Relaxed surfaces of GdCrO4 (I41/amd)

Miller indices refer to the conventional cell with roughly a = 7.2 Å, c = 6.3 Å. A slab's termination, or an adsorbate's site, needn't be the most stable one. Unless it was free, the lattice is the bulk crystal's, which may come from another functional.

A (103) slab (8 Cr, 8 Gd and 32 O atoms, net moment 64 μB), relaxed in r2SCAN+U with the first 16 atoms held:
48
Lattice="7.1948 0 0 -3.5974 11.2432 0 0 0 23.2844" pbc="T T F"
O -1.835 7.191 9.023
Cr 1.799 5.801 9.131
Cr 1.799 1.906 9.636
O 5.36 0.516 9.744
Gd -1.799 9.254 10.14
O 0.495 5.462 10.161
O 3.103 5.532 10.181
O 1.835 0.351 10.309
O 5.432 3.019 10.475
Gd 5.396 5.359 10.645
O 3.103 9.081 10.604
O 0.495 9.151 10.624
O 1.762 2.854 11.041
Cr 5.396 1.464 11.149
Cr 1.799 8.812 11.653
O -1.835 7.422 11.761
O 1.809 0.607 6.189
O -0.515 6.505 6.728
O 4.09 6.499 6.705
Gd 1.805 2.786 6.824
O 5.392 0.387 7.131
Cr -1.791 10.515 7.209
Cr -1.817 6.235 7.595
O 1.822 4.809 7.816
O -0.493 9.849 8.095
O -3.099 9.895 8.122
Gd 5.397 2.189 8.219
O 5.381 4.63 8.188
O 0.507 2.247 8.382
O 3.096 2.263 8.394
Gd 1.8 9.946 8.432
O 1.769 7.326 8.647
O 1.769 7.287 12.138
O 4.104 1.122 12.403
O 6.694 1.106 12.39
Gd 1.802 4.667 12.353
Gd 1.801 1.181 12.566
O -1.814 9.983 12.597
O 4.097 4.716 12.661
O -0.493 4.766 12.692
O 1.82 9.804 12.969
Cr -1.817 8.378 13.189
Cr 5.405 4.098 13.576
O 1.796 2.983 13.654
Gd 5.403 0.584 13.961
O -0.516 8.106 14.059
O 4.088 8.114 14.078
O 5.403 2.763 14.596

A (103) slab with OH added as an adsorbate (8 Cr, 8 Gd, 1 H and 33 O atoms, net moment 63 μB), relaxed in r2SCAN+U with the first 16 atoms held:
50
Lattice="7.1948 0 0 -3.5974 11.2432 0 0 0 23.2844" pbc="T T F"
O 1.809 0.607 6.189
O -0.515 6.505 6.727
O 4.09 6.499 6.705
Gd 1.805 2.786 6.823
O 5.392 0.387 7.13
Cr -1.791 10.515 7.209
Cr -1.817 6.235 7.595
O 1.822 4.809 7.816
O -0.493 9.849 8.095
O -3.099 9.895 8.122
Gd 5.397 2.189 8.218
O 5.381 4.63 8.188
O 0.507 2.247 8.382
O 3.096 2.263 8.394
Gd 1.8 9.946 8.432
O 1.769 7.326 8.646
O -1.823 7.16 9.046
Cr 1.787 5.8 9.138
Cr 1.799 1.861 9.589
O 5.387 0.501 9.799
O 0.485 5.454 10.111
O 3.087 5.489 10.121
Gd -1.803 9.214 10.107
O 1.81 0.298 10.281
O 5.401 3.062 10.503
Gd 5.38 5.388 10.688
O 3.098 9.136 10.668
O 0.494 9.162 10.734
O 1.794 2.888 10.956
Cr 5.384 1.504 11.198
Cr 1.816 8.805 11.676
O -1.772 7.523 11.761
O 1.826 7.258 12.123
Gd 1.771 4.666 12.337
O 4.087 1.066 12.402
O 6.695 1.104 12.391
Gd 1.793 1.199 12.526
O 4.088 4.733 12.665
O -0.549 4.844 12.721
O -1.88 10.038 12.743
O 1.878 9.781 13.01
Cr -1.734 8.425 13.223
O 1.758 2.992 13.614
Cr 5.364 4.414 13.761
Gd 5.404 0.611 13.968
O -0.362 8.201 13.979
O 4.267 7.96 14.191
O 5.325 2.84 14.334
H 4.856 6.425 14.839
O 5.243 5.542 15.063

A (103) slab with O added as an adsorbate (8 Cr, 8 Gd and 33 O atoms, net moment 64 μB), relaxed in r2SCAN+U with the first 16 atoms held:
49
Lattice="7.1948 0 0 -3.5974 11.2432 0 0 0 23.2844" pbc="T T F"
O 1.809 0.607 6.189
O -0.515 6.505 6.727
O 4.09 6.499 6.705
Gd 1.805 2.786 6.823
O 5.392 0.387 7.13
Cr -1.791 10.515 7.209
Cr -1.817 6.235 7.595
O 1.822 4.809 7.816
O -0.493 9.849 8.095
O -3.099 9.895 8.122
Gd 5.397 2.189 8.218
O 5.381 4.63 8.188
O 0.507 2.247 8.382
O 3.096 2.263 8.394
Gd 1.8 9.946 8.432
O 1.769 7.326 8.646
O -1.828 7.153 9.042
Cr 1.799 5.803 9.127
Cr 1.788 1.894 9.611
O 5.464 0.491 9.78
O 0.512 5.457 10.111
O 3.089 5.463 10.142
Gd -1.815 9.211 10.123
O 1.681 0.312 10.247
O 5.398 3.069 10.477
Gd 5.417 5.366 10.643
O 0.486 9.096 10.624
O 3.079 9.156 10.777
O 1.624 2.882 11.016
Cr 5.339 1.493 11.186
O -1.788 7.436 11.735
Cr 1.732 8.802 11.687
O 3.842 1.167 12.091
O 1.741 7.233 12.137
Gd 1.921 4.749 12.196
Gd 1.493 1.03 12.507
O 6.409 1.173 12.602
O 4.156 4.78 12.63
O -1.783 9.967 12.563
O -0.344 4.727 12.723
O 1.578 9.816 12.969
Cr -1.851 8.368 13.176
Cr 5.482 4.144 13.57
O 2.026 2.8 13.783
Gd 4.68 0.729 13.984
O 3.996 8.111 13.967
O -0.62 8.064 14.125
O 2.617 1.609 14.42
O 5.342 2.866 14.603

A (103) slab with O added as an adsorbate (8 Cr, 8 Gd and 33 O atoms, net moment 62 μB), relaxed in r2SCAN+U with the first 16 atoms held:
49
Lattice="7.1948 0 0 -3.5974 11.2432 0 0 0 23.2844" pbc="T T F"
O 1.809 0.607 6.189
O -0.515 6.505 6.727
O 4.09 6.499 6.705
Gd 1.805 2.786 6.823
O 5.392 0.387 7.13
Cr -1.791 10.515 7.209
Cr -1.817 6.235 7.595
O 1.822 4.809 7.816
O -0.493 9.849 8.095
O -3.099 9.895 8.122
Gd 5.397 2.189 8.218
O 5.381 4.63 8.188
O 0.507 2.247 8.382
O 3.096 2.263 8.394
Gd 1.8 9.946 8.432
O 1.769 7.326 8.646
O -1.823 7.155 9.049
Cr 1.789 5.8 9.138
Cr 1.8 1.867 9.585
O 5.394 0.504 9.802
O 0.485 5.453 10.11
O 3.088 5.484 10.128
Gd -1.804 9.215 10.139
O 1.811 0.306 10.263
O 5.401 3.068 10.513
Gd 5.386 5.402 10.667
O 0.496 9.127 10.69
O 3.092 9.117 10.689
O 1.798 2.892 10.956
Cr 5.397 1.505 11.202
Cr 1.793 8.782 11.669
O -1.8 7.469 11.777
O 1.787 7.237 12.126
Gd 1.794 4.66 12.335
O 4.096 1.078 12.403
O 6.702 1.074 12.395
Gd 1.801 1.188 12.509
O -1.812 10.03 12.584
O 4.102 4.744 12.718
O -0.514 4.752 12.722
O 1.798 9.769 12.997
Cr -1.806 8.443 13.211
O 1.794 2.989 13.603
Cr 5.392 4.402 13.744
Gd 5.402 0.568 13.959
O -0.512 8.209 14.093
O 4.092 8.201 14.087
O 5.399 2.832 14.303
O 5.385 5.366 14.976

A (103) slab with O2H added as an adsorbate (8 Cr, 8 Gd, 1 H and 34 O atoms, net moment 63 μB), relaxed in r2SCAN+U with the first 16 atoms held:
51
Lattice="7.1948 0 0 -3.5974 11.2432 0 0 0 23.2844" pbc="T T F"
O 1.809 0.607 6.189
O -0.515 6.505 6.727
O 4.09 6.499 6.705
Gd 1.805 2.786 6.823
O 5.392 0.387 7.13
Cr -1.791 10.515 7.209
Cr -1.817 6.235 7.595
O 1.822 4.809 7.816
O -0.493 9.849 8.095
O -3.099 9.895 8.122
Gd 5.397 2.189 8.218
O 5.381 4.63 8.188
O 0.507 2.247 8.382
O 3.096 2.263 8.394
Gd 1.8 9.946 8.432
O 1.769 7.326 8.646
O -1.82 7.158 9.05
Cr 1.792 5.8 9.136
Cr 1.8 1.859 9.585
O 5.414 0.496 9.804
O 0.489 5.457 10.109
O 3.091 5.489 10.121
Gd -1.802 9.215 10.128
O 1.812 0.299 10.277
O 5.341 3.057 10.499
Gd 5.392 5.391 10.677
O 3.098 9.103 10.682
O 0.496 9.169 10.718
O 1.794 2.888 10.951
Cr 5.379 1.501 11.201
Cr 1.802 8.801 11.679
O -1.739 7.5 11.79
O 1.777 7.257 12.141
Gd 1.776 4.672 12.319
O 4.084 1.069 12.41
O 6.686 1.133 12.415
Gd 1.791 1.209 12.523
O -0.531 4.661 12.647
O 4.104 4.86 12.675
O -1.896 10.029 12.659
O 1.853 9.79 13.003
Cr -1.782 8.44 13.228
O 1.83 3.006 13.6
Cr 5.353 4.355 13.707
Gd 5.396 0.612 13.982
O 4.149 8.055 14.147
O -0.453 8.279 14.068
O 5.363 2.837 14.417
O -1.581 5.564 14.948
H 4.113 6.635 15.131
O 4.336 5.763 15.552

A (103) slab with O2H added as an adsorbate (8 Cr, 8 Gd, 1 H and 34 O atoms, net moment 63 μB), relaxed in r2SCAN+U with the first 16 atoms held:
51
Lattice="7.1948 0 0 -3.5974 11.2432 0 0 0 23.2844" pbc="T T F"
O 1.809 0.607 6.189
O -0.515 6.505 6.727
O 4.09 6.499 6.705
Gd 1.805 2.786 6.823
O 5.392 0.387 7.13
Cr -1.791 10.515 7.209
Cr -1.817 6.235 7.595
O 1.822 4.809 7.816
O -0.493 9.849 8.095
O -3.099 9.895 8.122
Gd 5.397 2.189 8.218
O 5.381 4.63 8.188
O 0.507 2.247 8.382
O 3.096 2.263 8.394
Gd 1.8 9.946 8.432
O 1.769 7.326 8.646
Cr 1.79 5.8 9.138
O -1.82 7.157 9.05
Cr 1.8 1.869 9.586
O 5.4 0.499 9.803
O 0.487 5.453 10.113
O 3.091 5.487 10.12
Gd -1.801 9.214 10.135
O 1.819 0.307 10.265
O 5.379 3.063 10.51
Gd 5.391 5.405 10.681
O 0.5 9.131 10.687
O 3.096 9.104 10.684
O 1.796 2.889 10.962
Cr 5.401 1.503 11.199
Cr 1.796 8.774 11.662
O -1.78 7.486 11.789
O 1.779 7.231 12.122
Gd 1.754 4.656 12.344
O 4.109 1.085 12.415
O 6.709 1.088 12.397
Gd 1.814 1.193 12.513
O -1.813 10.043 12.601
O -0.542 4.704 12.709
O 4.089 4.793 12.684
O 1.808 9.76 12.991
Cr -1.794 8.455 13.22
O 1.809 2.984 13.623
Cr 5.328 4.327 13.727
Gd 5.424 0.548 13.955
O -0.496 8.234 14.104
O 4.107 8.2 14.1
O 5.445 2.802 14.415
O -1.738 5.485 15.048
O 4.185 5.202 15.669
H 4.448 4.578 16.364

A (103) slab with O2H added as an adsorbate (8 Cr, 8 Gd, 1 H and 34 O atoms, net moment 63 μB), relaxed in r2SCAN+U with the first 16 atoms held:
51
Lattice="7.1948 0 0 -3.5974 11.2432 0 0 0 23.2844" pbc="T T F"
O 1.809 0.607 6.189
O -0.515 6.505 6.727
O 4.09 6.499 6.705
Gd 1.805 2.786 6.823
O 5.392 0.387 7.13
Cr -1.791 10.515 7.209
Cr -1.817 6.235 7.595
O 1.822 4.809 7.816
O -0.493 9.849 8.095
O -3.099 9.895 8.122
Gd 5.397 2.189 8.218
O 5.381 4.63 8.188
O 0.507 2.247 8.382
O 3.096 2.263 8.394
Gd 1.8 9.946 8.432
O 1.769 7.326 8.646
O -1.825 7.158 9.049
Cr 1.787 5.8 9.136
Cr 1.798 1.859 9.585
O 5.371 0.496 9.804
O 0.483 5.46 10.103
O 3.084 5.486 10.126
Gd -1.806 9.214 10.126
O 1.808 0.299 10.277
O 5.46 3.056 10.498
Gd 5.377 5.389 10.677
O 0.488 9.11 10.678
O 3.09 9.164 10.722
O 1.795 2.888 10.952
Cr 5.412 1.501 11.201
Cr 1.778 8.802 11.679
O -1.866 7.502 11.791
O 1.793 7.258 12.141
Gd 1.807 4.67 12.322
O 4.107 1.137 12.417
O 6.709 1.065 12.408
Gd 1.809 1.207 12.521
O 4.114 4.648 12.635
O -0.524 4.869 12.683
O -1.705 10.03 12.664
O 1.721 9.791 13.003
Cr -1.836 8.441 13.229
O 1.757 3.003 13.602
Cr 5.423 4.356 13.707
Gd 5.4 0.61 13.981
O 4.016 8.289 14.051
O -0.588 8.045 14.164
O 5.406 2.84 14.417
O 5.101 5.574 14.925
H -0.577 6.618 15.159
O -0.827 5.747 15.568

A (103) slab (8 Cr, 8 Gd and 32 O atoms, net moment 64 μB), relaxed in r2SCAN+U with the first 16 atoms held:
48
Lattice="7.1948 0 0 -3.5974 11.2432 0 0 0 23.2844" pbc="T T F"
O 1.809 0.607 6.189
O -0.515 6.505 6.727
O 4.09 6.499 6.705
Gd 1.805 2.786 6.823
O 5.392 0.387 7.13
Cr -1.791 10.515 7.209
Cr -1.817 6.235 7.595
O 1.822 4.809 7.816
O -0.493 9.849 8.095
O -3.099 9.895 8.122
Gd 5.397 2.189 8.218
O 5.381 4.63 8.188
O 0.507 2.247 8.382
O 3.096 2.263 8.394
Gd 1.8 9.946 8.432
O 1.769 7.326 8.646
O -1.824 7.162 9.046
Cr 1.789 5.8 9.135
Cr 1.799 1.857 9.585
O 5.393 0.498 9.807
O 0.484 5.455 10.1
O 3.088 5.485 10.12
Gd -1.804 9.214 10.128
O 1.811 0.297 10.277
O 5.397 3.059 10.528
Gd 5.385 5.417 10.692
O 0.494 9.134 10.685
O 3.093 9.124 10.69
O 1.791 2.881 10.953
Cr 5.396 1.495 11.21
Cr 1.79 8.779 11.659
O -1.798 7.506 11.773
O 1.781 7.234 12.107
Gd 1.788 4.669 12.313
O 4.102 1.101 12.435
O 6.691 1.096 12.432
Gd 1.799 1.201 12.525
O -0.506 4.78 12.684
O 4.084 4.773 12.679
O -1.807 10.04 12.674
O 1.788 9.749 13
Cr -1.808 8.432 13.232
O 1.796 2.996 13.608
Cr 5.388 4.101 13.569
Gd 5.398 0.525 13.983
O -0.519 8.145 14.112
O 4.088 8.14 14.096
O 5.389 2.752 14.564
